Relaxed point defects in HfSiO4 (I41/amd)

Each is one defect in a periodic cell, named by the atoms that it adds and removes. Nearby atoms may have rearranged, and its site needn't be the most stable one. Unless it was free, the lattice is the bulk crystal's, which may come from another functional.

One interstitial F atom (FHf16O64Si16, charge +3), loosely relaxed in r2SCAN:
97
Lattice="6.5819 -6.5819 5.9715 6.5819 6.5819 5.9715 -6.5819 -6.5819 5.9715" pbc="T T T"
O -1.187 -1.638 2.588
O 1.242 -1.659 2.682
Si -0.011 -1.628 3.741
Hf 3.336 1.624 3.731
O 3.32 -2.842 4.155
O 3.312 -0.418 4.164
O -0.017 -2.837 4.819
O -0.002 -0.4 4.798
Hf 0.029 -4.911 5.247
Si 3.3 -1.635 5.246
O -4.515 -4.95 5.65
O -2.063 -4.935 5.636
O 2.123 -4.919 5.643
O 4.539 1.702 5.647
O 4.583 -4.847 5.657
O 2.1 1.656 5.665
O 2.083 -1.633 6.325
O 4.519 -1.637 6.324
Si -3.276 -4.931 6.718
Si 3.342 -4.908 6.715
Hf 0.012 -1.618 6.711
Hf 6.583 -1.595 6.742
Si 3.322 1.67 6.731
Hf 6.793 4.788 6.821
O 0.029 -6.121 7.139
O 0.036 -3.678 7.149
O 6.618 -3.721 7.101
O 6.595 0.434 7.146
O 6.632 2.833 7.149
F 6.794 -6.119 7.317
O 3.393 -6.187 7.747
O -3.285 -6.143 7.811
O -3.266 -3.706 7.777
O 3.3 -3.727 7.832
O 3.323 0.461 7.819
O 3.342 2.91 7.799
Hf -3.234 -8.212 8.248
Si 0.033 -4.903 8.216
Hf 3.313 -1.627 8.214
Si 6.612 1.621 8.245
Hf 3.23 -8.233 8.343
Si 6.639 -4.776 8.3
O -1.198 -8.178 8.626
O 1.22 -8.169 8.65
O 5.374 -1.64 8.635
O 7.798 -1.627 8.624
O -1.229 -1.624 8.675
O 1.227 -1.586 8.664
O -1.178 -4.894 9.304
O 1.253 -4.933 9.297
O 5.388 -4.906 9.282
O 7.842 -4.868 9.335
O 5.391 1.658 9.306
O 7.825 1.66 9.314
Si -0.002 -8.149 9.709
Hf 3.317 -4.894 9.74
Si 0.004 -1.633 9.71
Si 6.587 -1.619 9.714
Hf 3.341 1.64 9.72
Hf 9.884 1.687 9.702
O 3.286 -9.423 10.143
O 3.305 -6.995 10.127
O 9.752 -2.889 10.054
O 3.31 -2.841 10.13
O 3.315 -0.413 10.125
O 9.836 -0.415 10.12
O 0.02 -9.368 10.775
O -0.004 -6.967 10.805
O 0.048 -2.818 10.823
O 6.615 -2.835 10.796
O 0.045 -0.385 10.834
O 6.622 -0.41 10.8
Hf 0.038 -11.338 11.104
Si 9.638 -1.677 11.064
Si 3.3 -8.201 11.224
Hf 0.028 -4.947 11.202
Hf 6.614 -4.914 11.235
Si 3.346 -1.625 11.199
O 2.095 -4.906 11.623
O 4.531 -4.908 11.615
O 11.116 -1.918 12.013
O 11.618 -0.654 12.133
O 2.075 -8.199 12.284
O 4.519 -8.198 12.29
O 2.138 -1.62 12.303
O 4.543 -1.622 12.287
O 8.696 -1.636 12.34
Si 3.318 -4.913 12.701
Hf 6.567 -1.611 12.697
O 6.597 -6.133 13.109
O 6.612 -3.684 13.113
O 3.316 -6.129 13.781
O 3.311 -3.692 13.78
Hf 3.29 -8.214 14.137
Si 6.601 -4.91 14.17
O 5.398 -4.9 15.268
O 7.818 -4.899 15.262

One interstitial F atom (FHf16O64Si16, atomic moments summing to 0.9 μB), loosely relaxed in r2SCAN:
97
Lattice="6.5819 -6.5819 5.9715 6.5819 6.5819 5.9715 -6.5819 -6.5819 5.9715" pbc="T T T"
O 1.192 -1.586 2.623
O -1.211 -2.065 2.653
Si -0.003 -1.618 3.738
Hf 3.288 1.635 3.718
O 3.281 -2.864 4.124
O 3.302 -0.434 4.141
O 0.047 -2.862 4.812
O 0.103 -0.476 4.921
Hf 0.011 -4.927 5.206
Si 3.304 -1.656 5.216
O -4.473 -4.939 5.605
O -2.055 -4.934 5.632
O 2.08 -4.95 5.615
O 4.513 -4.935 5.638
O 2.088 1.644 5.632
O 4.518 1.641 5.631
O 2.11 -1.664 6.318
O 4.528 -1.664 6.288
Si -3.278 -4.943 6.704
Si 3.285 -4.939 6.703
Hf 0.026 -1.657 6.711
Hf 6.594 -1.669 6.715
Si 3.304 1.636 6.71
Hf 6.616 4.914 6.668
O 6.673 -6.122 7.006
O 0.01 -6.164 7.125
O 0.009 -3.734 7.12
O 6.634 -3.731 7.108
O 6.588 0.41 7.121
O 6.635 2.835 7.089
O -3.278 -6.165 7.779
O 3.262 -6.149 7.792
O -3.299 -3.734 7.795
O 3.261 -3.724 7.782
O 3.307 0.42 7.785
O 3.28 2.855 7.784
Hf -3.296 -8.234 8.202
Hf 3.258 -8.246 8.206
Si 6.586 -4.971 8.18
Si -0.003 -4.946 8.198
Hf 3.306 -1.656 8.199
Si 6.6 1.635 8.191
O -1.221 -8.233 8.613
O 1.207 -8.245 8.604
O -1.213 -1.67 8.607
O 1.231 -1.661 8.612
O 5.379 -1.663 8.62
O 7.815 -1.652 8.624
F 5.526 -6.638 8.946
O 7.779 -5.015 9.293
O -1.218 -4.947 9.279
O 1.21 -4.937 9.285
O 5.372 -4.587 9.264
O 5.379 1.648 9.268
O 7.814 1.638 9.269
Si -0.006 -8.235 9.692
Hf 3.268 -4.935 9.688
Si 0.007 -1.66 9.677
Si 6.598 -1.652 9.7
Hf 3.304 1.638 9.695
Hf 9.883 1.639 9.691
O 3.257 -9.459 10.111
O 3.259 -7.034 10.098
O 3.283 -2.874 10.108
O 9.89 -2.87 10.122
O 3.308 -0.436 10.105
O 9.891 -0.436 10.109
O 0.005 -0.445 10.746
O 0.008 -9.447 10.771
O 0.009 -7.017 10.766
O 0.007 -2.871 10.768
O 6.632 -2.853 10.799
O 6.586 -0.427 10.77
Hf 0.025 -11.522 11.182
Si 3.282 -8.243 11.189
Hf 0.008 -4.956 11.189
Hf 6.611 -4.932 11.218
Si 3.306 -1.654 11.179
Si 9.893 -1.645 11.195
O 2.092 -4.954 11.588
O 4.523 -4.98 11.578
O 2.079 -8.231 12.278
O 4.513 -8.244 12.251
O 2.089 -1.659 12.257
O 4.517 -1.657 12.261
O 8.674 -1.645 12.275
O 11.106 -1.621 12.288
Si 3.31 -4.954 12.669
Hf 6.585 -1.644 12.673
O 6.587 -6.154 13.118
O 6.589 -3.728 13.094
O 3.306 -3.728 13.74
O 3.307 -6.163 13.756
Hf 3.301 -8.236 14.17
Si 6.588 -4.937 14.185
O 5.369 -4.929 15.257
O 7.811 -4.938 15.252

One interstitial F atom (FHf16O64Si16, charge +2, atomic moments summing to 0.9 μB), loosely relaxed in r2SCAN:
97
Lattice="6.5819 -6.5819 5.9715 6.5819 6.5819 5.9715 -6.5819 -6.5819 5.9715" pbc="T T T"
O -1.217 -1.723 2.714
O 1.216 -1.701 2.711
Si -0.001 -1.654 3.789
Hf 3.301 1.658 3.76
O 3.322 -2.855 4.168
O 3.311 -0.419 4.152
O -0.007 -0.409 4.822
O 0.007 -2.867 4.855
Si 3.307 -1.63 5.237
Hf -0.002 -4.946 5.27
O -4.574 -4.937 5.662
O -2.113 -4.94 5.654
O 2.11 -4.947 5.656
O 4.569 -4.922 5.659
O 2.079 1.639 5.674
O 4.52 1.647 5.665
O 2.084 -1.617 6.301
O 4.525 -1.63 6.323
Si -3.331 -4.933 6.733
Si 3.33 -4.932 6.733
Hf 0 -1.659 6.676
Si 3.299 1.647 6.745
Hf 6.583 -1.601 6.756
Hf 6.581 4.72 6.915
O -0.002 -6.157 7.147
O 6.587 -3.772 7.106
O -0.003 -3.741 7.116
O 6.579 0.394 7.169
O 6.588 2.767 7.173
F 6.544 -6.242 7.609
O -3.342 -6.146 7.817
O 3.352 -6.145 7.818
O -3.331 -3.714 7.807
O 3.325 -3.713 7.806
O 3.287 0.434 7.833
O 3.322 2.87 7.817
Hf -3.274 -8.221 8.234
Hf 3.275 -8.222 8.239
Si -0.001 -4.938 8.214
Hf 3.316 -1.651 8.214
Si 6.578 -4.783 8.348
Si 6.583 1.57 8.277
O -1.216 -8.185 8.619
O 1.215 -8.183 8.619
O -1.233 -1.837 8.568
O 1.239 -1.848 8.556
O 5.373 -1.663 8.648
O 7.793 -1.655 8.649
O -1.209 -4.891 9.304
O 1.208 -4.891 9.302
O 5.365 1.62 9.333
O 7.8 1.614 9.336
O 5.352 -4.813 9.365
O 7.81 -4.845 9.356
Si 0.007 -1.955 9.552
Si -0.001 -8.109 9.677
Hf 3.28 -4.922 9.736
Si 6.583 -1.642 9.735
Hf 3.303 1.656 9.72
Hf 9.862 1.656 9.721
O 3.255 -9.438 10.142
O 3.28 -7 10.125
O 3.263 -2.856 10.146
O 9.892 -2.857 10.145
O 3.205 -0.427 10.133
O 9.965 -0.428 10.138
O 0.045 -0.342 10.125
O -0.002 -9.287 10.8
O 0 -6.935 10.782
O 6.591 -2.848 10.816
O 6.578 -0.424 10.807
O 0 -2.823 10.876
Hf 0.003 -11.216 11.072
Si 3.277 -8.212 11.21
Hf 0.001 -4.96 11.223
Si 3.252 -1.639 11.222
Si 9.908 -1.641 11.224
Hf 6.58 -4.913 11.258
O -0.029 -0.197 11.471
O 2.062 -4.939 11.637
O 4.502 -4.943 11.65
O 2.058 -8.208 12.294
O 4.499 -8.205 12.276
O 11.131 -1.657 12.318
O 2.026 -1.644 12.312
O 4.478 -1.63 12.29
O 8.683 -1.624 12.293
Si 3.282 -4.935 12.719
Hf 6.579 -1.634 12.678
O 6.579 -3.705 13.084
O 6.586 -6.171 13.176
O 3.296 -6.149 13.807
O 3.256 -3.711 13.79
Hf 3.269 -8.233 14.185
Si 6.583 -4.897 14.174
O 5.369 -4.801 15.257
O 7.8 -4.781 15.253

One interstitial F atom (FHf42O168Si42, charge -1), relaxed in r2SCAN:
253
Lattice="-13.1637 0 5.9715 -6.5819 -13.1637 0 3.2909 3.2909 14.9288" pbc="T T T"
O -4.507 -8.246 0.326
Si -3.294 -4.948 0.75
O -6.568 -10.337 1.143
O -7.041 -12.779 1.159
O -9.886 -12.743 1.81
O -3.293 -6.171 1.822
O -3.305 -3.734 1.833
Si -6.513 -11.598 2.216
Si -6.583 -4.949 2.237
Hf -3.29 -1.65 2.237
O -7.798 -8.234 2.651
O -5.368 -8.245 2.659
O -1.233 -1.711 2.675
O -5.365 -1.646 2.651
O -11.932 -11.518 3.317
O -7.778 -11.51 3.323
O -7.801 -4.937 3.316
O -5.368 -4.946 3.317
O -5.428 -11.428 3.486
Hf -9.839 -11.522 3.726
Si -6.587 -8.228 3.738
Hf -9.873 -4.937 3.732
Hf -3.294 -4.944 3.727
Si -6.579 -1.646 3.734
O -9.871 -9.441 4.145
O -9.873 -7.01 4.146
O -3.294 -7.016 4.143
O -9.895 -2.869 4.145
O -3.305 -2.871 4.15
O -3.286 -0.435 4.139
O -13.167 -9.438 4.814
O -13.166 -7.005 4.813
O -6.584 -6.998 4.804
O -6.568 -2.867 4.806
O -6.585 -0.432 4.816
O -0.02 -0.44 4.825
O -6.614 -9.411 4.851
Hf -13.197 -11.518 5.232
Hf -6.591 -11.501 5.225
Si -9.877 -8.227 5.226
Hf -13.164 -4.927 5.233
Hf -6.581 -4.933 5.224
Si -9.868 -1.649 5.222
Si -3.292 -1.649 5.221
O -17.607 -11.421 5.468
O -15.258 -11.512 5.636
O -11.104 -11.517 5.641
O -8.671 -11.514 5.638
O -11.089 -4.936 5.64
O -8.656 -4.933 5.638
O -4.506 -4.942 5.635
O -2.073 -4.935 5.636
O -15.241 -8.235 6.308
O -11.095 -8.225 6.305
O -8.667 -8.215 6.313
O -4.508 -8.226 6.307
O -8.638 -1.706 6.282
O -2.076 -1.653 6.303
O -11.076 -1.591 6.316
O -4.506 -1.642 6.304
Si -16.526 -11.596 6.74
Si -9.888 -11.515 6.714
Hf -13.169 -8.231 6.718
Hf -6.588 -8.226 6.718
Si -9.872 -4.927 6.72
Si -3.29 -4.935 6.715
Hf -13.193 -1.609 6.727
Hf -6.581 -1.643 6.719
O -13.17 -10.301 7.136
O -6.588 -10.294 7.149
O -13.167 -6.151 7.133
O -6.585 -6.152 7.131
O -13.161 -3.714 7.13
O -6.567 -3.722 7.125
O -6.568 0.425 7.147
O -0.003 0.424 7.146
F -18.104 -12.226 7.458
O -16.472 -10.336 7.813
O -9.875 -10.298 7.798
O -3.29 -6.151 7.793
O -9.875 -6.146 7.799
O -9.876 -3.711 7.798
O -3.292 -3.719 7.795
O -9.421 0.388 7.803
O -3.288 0.432 7.798
Si -13.166 -11.515 8.219
Hf -16.459 -8.266 8.207
Hf -9.876 -8.223 8.211
Hf -3.294 -8.228 8.208
Si -13.167 -4.93 8.208
Si -6.581 -4.934 8.209
Hf -9.842 -1.607 8.203
Hf -3.287 -1.641 8.207
Si 0.002 1.646 8.215
O -14.383 -8.231 8.627
O -11.95 -8.222 8.624
O -7.804 -8.222 8.628
O -5.37 -8.224 8.623
O -7.778 -1.7 8.628
O -11.96 -1.588 8.613
O -5.351 -1.647 8.629
O -1.214 -1.648 8.624
O -14.342 -11.46 9.344
O -11.933 -11.517 9.287
O -14.382 -4.936 9.289
O -11.949 -4.934 9.289
O -7.798 -4.93 9.288
O -5.365 -4.935 9.29
O -1.213 1.647 9.298
O 1.22 1.645 9.296
Hf -16.441 -11.515 9.713
Hf -9.87 -11.515 9.703
Si -13.165 -8.224 9.705
Si -6.585 -8.227 9.704
Hf -9.875 -4.923 9.698
Hf -3.29 -4.935 9.699
Si -6.567 -1.654 9.706
Si -13.167 -1.647 9.707
Si 0.002 -1.645 9.704
O -16.445 -9.447 10.125
O -9.875 -9.438 10.117
O -9.876 -7.003 10.117
O -3.305 -7.008 10.104
O -9.881 -2.852 10.115
O -3.288 -2.861 10.116
O -9.89 -0.42 10.12
O -3.285 -0.427 10.118
O -13.149 -9.431 10.796
O -6.584 -9.443 10.785
O -13.167 -7.004 10.781
O -6.585 -7.009 10.782
O -13.139 -2.867 10.784
O -6.567 -2.863 10.794
O -6.58 -0.431 10.779
O 0.002 -0.428 10.781
Hf -13.157 -11.511 11.193
Si -16.455 -8.226 11.198
Si -9.876 -8.221 11.196
Si -3.299 -8.225 11.184
Hf -13.164 -4.933 11.195
Hf -6.583 -4.936 11.197
Si -9.879 -1.64 11.197
Si -3.289 -1.645 11.196
Hf 0.002 1.646 11.198
O -17.667 -11.524 11.648
O -15.232 -11.52 11.618
O -11.09 -4.932 11.609
O -8.658 -4.925 11.606
O -4.508 -4.934 11.607
O -2.076 -4.935 11.605
O -4.503 1.645 11.609
O -2.072 1.649 11.613
O 2.077 1.651 11.619
O -15.238 -8.224 12.277
O -11.091 -8.22 12.276
O -8.661 -8.224 12.276
O -4.512 -8.224 12.269
O -11.087 -1.642 12.285
O -8.656 -1.64 12.271
O -4.505 -1.646 12.276
O -2.074 -1.648 12.277
Hf -13.164 -8.225 12.691
Hf -6.588 -8.221 12.694
Si -9.873 -4.933 12.689
Si -3.291 -4.935 12.686
Hf -13.164 -1.637 12.686
Hf -6.581 -1.643 12.69
Hf 0 -1.646 12.69
Si -9.864 1.643 12.702
Si -3.289 1.644 12.691
O -13.16 -10.302 13.106
O -6.58 -10.305 13.109
O -13.163 -6.149 13.101
O -6.599 -6.14 13.09
O -13.164 -3.716 13.101
O -6.581 -3.714 13.108
O -6.579 0.428 13.103
O -0.014 0.426 13.093
O -16.44 -10.302 13.778
O -9.877 -10.303 13.77
O -3.302 -6.154 13.761
O -9.873 -6.15 13.768
O -9.869 -3.717 13.77
O -3.288 -3.724 13.769
O -9.855 0.428 13.785
O -3.291 0.425 13.768
Hf -9.875 -8.228 14.184
Hf -3.304 -8.223 14.173
Si -13.163 -4.932 14.18
Si -6.583 -4.935 14.183
Hf -3.289 -1.654 14.186
Hf -9.872 -1.643 14.187
Si -6.58 1.644 14.184
Si -0.012 1.634 14.181
O -5.403 -8.17 14.542
O -14.382 -8.226 14.593
O -11.949 -8.226 14.59
O -7.812 -8.23 14.599
O -11.944 -1.647 14.599
O -7.797 -1.646 14.596
O -5.365 -1.648 14.596
O -1.217 -1.65 14.596
O -14.38 -4.931 15.258
O -11.945 -4.93 15.258
O -7.798 -4.937 15.264
O -5.364 -4.943 15.26
O -7.795 1.643 15.264
O -5.363 1.639 15.262
O -1.229 1.639 15.258
O 1.198 1.587 15.259
Si -13.165 -8.228 15.672
Si -6.579 -8.228 15.667
Hf -3.289 -4.975 15.68
Hf -9.871 -4.938 15.677
Si -6.581 -1.648 15.677
Hf -9.869 1.649 15.679
Hf -3.293 1.643 15.678
O -16.472 -9.442 16.078
O -9.875 -9.444 16.089
O -9.87 -7.011 16.088
O -9.869 -2.86 16.09
O -3.29 -2.878 16.089
O -9.873 -0.428 16.095
O -3.29 -0.439 16.087
O -13.157 -9.45 16.741
O -13.158 -7.003 16.738
O -6.575 -7.014 16.751
O -13.162 -2.86 16.757
O -6.582 -2.867 16.754
O -6.582 -0.431 16.755
Si -9.856 -8.228 17.172
Hf -13.16 -4.937 17.167
Hf -6.578 -4.946 17.17
Si -9.873 -1.645 17.172
Hf -6.579 1.651 17.171
O -11.081 -4.923 17.574
O -8.653 -4.935 17.584
O -8.655 1.649 17.576
O -4.504 1.635 17.581
O -15.242 -8.229 18.209
O -11.074 -8.224 18.248
O -11.089 -1.641 18.251
O -8.656 -1.647 18.251
Hf -13.153 -8.212 18.661
Si -9.871 -4.932 18.663
Si -9.864 1.651 18.664
O -13.131 -6.12 19.034
O -13.165 -3.707 19.083
O -6.562 2.85 19.061
O -9.864 0.437 19.744
O -9.852 2.872 19.741
Si -13.16 -4.938 20.149
O -11.949 -1.643 20.571

One interstitial F atom (FHf42O168Si42, charge +1), relaxed in r2SCAN:
253
Lattice="-13.1637 0 5.9715 -6.5819 -13.1637 0 3.2909 3.2909 14.9288" pbc="T T T"
O -4.518 -8.231 0.328
Si -3.294 -4.943 0.75
O -6.574 -10.372 1.106
F -6.518 -12.82 1.628
O -9.81 -12.731 1.813
O -3.298 -6.165 1.822
O -3.309 -3.739 1.846
Si -6.585 -4.925 2.244
Hf -3.311 -1.657 2.254
Si -6.571 -11.362 2.359
O -7.792 -8.249 2.65
O -5.374 -8.25 2.649
O -1.211 -1.704 2.69
O -5.368 -1.64 2.657
O -11.949 -11.53 3.32
O -7.802 -4.93 3.321
O -5.372 -4.933 3.323
O -7.811 -11.42 3.363
O -5.346 -11.393 3.381
Hf -9.892 -11.508 3.742
Si -6.583 -8.223 3.743
Hf -9.872 -4.933 3.729
Hf -3.301 -4.938 3.734
Si -6.587 -1.647 3.734
O -9.873 -7.008 4.144
O -3.299 -7.012 4.14
O -3.283 -0.424 4.142
O -9.879 -9.439 4.153
O -9.899 -2.862 4.155
O -3.299 -2.859 4.152
O -13.17 -9.459 4.808
O -6.587 -9.426 4.84
O -13.166 -7.027 4.802
O -6.584 -7 4.809
O -6.593 -2.861 4.814
O -6.596 -0.431 4.811
O 0.009 -0.41 4.804
Hf -13.176 -11.53 5.229
Si -9.874 -8.221 5.229
Hf -13.169 -4.988 5.208
Hf -6.589 -4.933 5.227
Si -9.912 -1.634 5.224
Si -3.294 -1.639 5.229
Hf -6.582 -11.501 5.283
O -17.721 -11.546 5.638
O -15.269 -11.53 5.631
O -11.098 -11.519 5.641
O -11.104 -4.945 5.636
O -8.667 -4.935 5.635
O -4.514 -4.927 5.634
O -2.077 -4.93 5.632
O -8.663 -11.518 5.651
O -15.244 -8.236 6.305
O -11.093 -8.229 6.305
O -8.658 -8.219 6.311
O -4.506 -8.228 6.303
O -11.139 -1.621 6.312
O -8.692 -1.634 6.307
O -4.515 -1.636 6.302
O -2.076 -1.635 6.308
Si -16.487 -11.524 6.712
Si -9.883 -11.515 6.724
Hf -13.165 -8.259 6.716
Hf -6.583 -8.219 6.727
Si -9.883 -4.939 6.715
Si -3.294 -4.926 6.708
Hf -6.594 -1.651 6.712
Hf -13.187 -1.824 6.839
O -13.171 -10.318 7.126
O -6.582 -10.304 7.144
O -13.167 -6.204 7.128
O -6.584 -6.152 7.13
O -13.17 -3.811 7.124
O -6.594 -3.72 7.128
O -6.593 0.419 7.127
O 0.003 0.431 7.143
O -16.47 -10.303 7.786
O -9.876 -10.298 7.802
O -9.879 -6.152 7.798
O -3.292 -6.146 7.779
O -9.89 -3.718 7.791
O -3.293 -3.713 7.793
O -9.922 0.432 7.805
O -3.297 0.433 7.802
Si -13.163 -11.531 8.209
Hf -16.45 -8.231 8.21
Hf -9.871 -8.226 8.214
Hf -3.285 -8.218 8.189
Si -13.168 -5.016 8.228
Si -6.588 -4.935 8.208
Hf -9.868 -1.649 8.215
Hf -3.297 -1.636 8.21
Si 0.004 1.645 8.227
O -14.38 -8.243 8.622
O -11.946 -8.242 8.623
O -7.792 -8.232 8.63
O -5.359 -8.244 8.624
O -7.804 -1.647 8.618
O -5.372 -1.648 8.616
O -1.217 -1.643 8.626
O -11.952 -1.73 8.654
O -14.38 -11.525 9.284
O -11.946 -11.523 9.286
O -14.386 -4.964 9.293
O -11.95 -4.963 9.296
O -7.803 -4.938 9.287
O -5.369 -4.931 9.283
O -1.211 1.646 9.303
O 1.226 1.648 9.296
Hf -16.432 -11.512 9.713
Hf -9.868 -11.512 9.703
Si -13.163 -8.239 9.701
Si -6.573 -8.234 9.708
Hf -9.872 -4.938 9.704
Hf -3.295 -4.919 9.682
Si -13.159 -1.662 9.748
Si -6.585 -1.648 9.699
Si 0 -1.646 9.706
O -16.442 -9.443 10.115
O -9.863 -9.442 10.118
O -9.866 -7.01 10.116
O -3.325 -6.998 10.062
O -9.865 -2.864 10.118
O -3.292 -2.848 10.11
O -9.886 -0.43 10.113
O -3.288 -0.418 10.112
O -13.161 -9.452 10.78
O -6.565 -9.446 10.799
O -13.163 -7.021 10.781
O -6.572 -7.014 10.785
O -13.168 -2.87 10.822
O -6.587 -2.862 10.78
O -6.585 -0.43 10.774
O 0.005 -0.429 10.786
Si -3.271 -8.198 11.145
Si -16.453 -8.225 11.193
Si -9.865 -8.225 11.196
Hf -13.166 -4.95 11.21
Hf -6.587 -4.935 11.191
Si -9.874 -1.646 11.197
Si -3.29 -1.633 11.191
Hf -6.565 1.641 11.189
Hf 0.009 1.642 11.208
O -17.663 -11.523 11.624
O -15.226 -11.519 11.603
O -11.089 -4.938 11.609
O -8.656 -4.939 11.606
O -4.509 -4.905 11.595
O -2.075 -4.908 11.6
O -4.491 1.651 11.601
O -2.056 1.657 11.617
O -4.479 -8.21 12.249
O -15.236 -8.226 12.272
O -11.08 -8.223 12.274
O -8.647 -8.227 12.277
O -11.091 -1.647 12.277
O -8.656 -1.642 12.274
O -4.506 -1.632 12.27
O -2.073 -1.63 12.271
Hf -13.156 -8.231 12.682
Hf -6.586 -8.223 12.695
Si -9.872 -4.94 12.686
Si -3.294 -4.861 12.667
Hf -13.166 -1.653 12.709
Hf -6.58 -1.646 12.682
Hf -0.007 -1.648 12.69
Si -9.857 1.645 12.684
Si -3.279 1.658 12.686
O -13.139 -10.301 13.084
O -6.527 -10.302 13.137
O -13.16 -6.155 13.099
O -6.578 -6.145 13.091
O -13.168 -3.725 13.112
O -6.579 -3.717 13.101
O -6.558 0.428 13.085
O 0.013 0.428 13.109
O -16.444 -10.303 13.763
O -9.866 -10.293 13.767
O -9.869 -6.156 13.767
O -3.314 -6.065 13.767
O -9.87 -3.725 13.766
O -3.288 -3.671 13.767
O -9.858 0.426 13.762
O -3.284 0.442 13.766
Hf -3.278 -8.077 14.026
Hf -9.867 -8.226 14.182
Si -13.163 -4.943 14.186
Si -6.578 -4.934 14.179
Hf -9.872 -1.659 14.175
Hf -3.291 -1.615 14.179
Si -6.558 1.647 14.159
Si 0.016 1.631 14.205
O 2.859 3.031 14.367
O -14.375 -8.218 14.585
O -11.94 -8.24 14.587
O -7.786 -8.234 14.597
O -5.351 -8.124 14.588
O -11.951 -1.653 14.592
O -7.795 -1.644 14.592
O -5.361 -1.647 14.589
O -1.215 -1.639 14.593
O -7.779 1.651 15.22
O -14.381 -4.945 15.262
O -11.944 -4.938 15.261
O -7.794 -4.942 15.26
O -5.361 -4.931 15.263
O 1.185 1.535 15.345
O -5.351 1.648 15.252
O -1.22 1.655 15.264
Hf -9.851 1.625 15.624
Si -13.157 -8.226 15.663
Si -6.562 -8.208 15.672
Hf -9.871 -4.946 15.669
Hf -3.295 -4.893 15.68
Si -6.576 -1.652 15.669
Hf -3.282 1.652 15.67
O -16.403 -9.457 16.099
O -9.871 -9.446 16.089
O -9.868 -7.015 16.087
O -9.871 -2.882 16.086
O -3.293 -2.855 16.097
O -9.903 -0.457 16.056
O -3.289 -0.422 16.088
O -13.184 -9.442 16.749
O -13.124 -7.007 16.739
O -6.594 -7.007 16.768
O -13.16 -2.862 16.757
O -6.584 -2.866 16.753
O -6.552 -0.438 16.75
Hf -6.55 1.632 17.138
Si -9.87 -8.23 17.165
Hf -13.161 -4.938 17.163
Hf -6.589 -4.935 17.171
Si -9.879 -1.66 17.152
O -8.615 1.429 17.457
O -11.091 -4.946 17.577
O -8.657 -4.948 17.579
O -11.068 1.606 17.574
O -4.503 1.639 17.576
O -11.088 -8.232 18.246
O -15.212 -8.012 18.176
O -11.085 -1.645 18.25
O -8.666 -1.637 18.24
Si -9.794 1.498 18.543
Hf -13.149 -8.223 18.639
Si -9.875 -4.955 18.653
O -6.591 2.859 19.05
O -13.165 -6.156 19.075
O -13.164 -3.72 19.075
O -9.342 2.948 19.232
O -9.877 0.465 19.775
Si -13.167 -4.938 20.153
O -11.944 -1.651 20.572
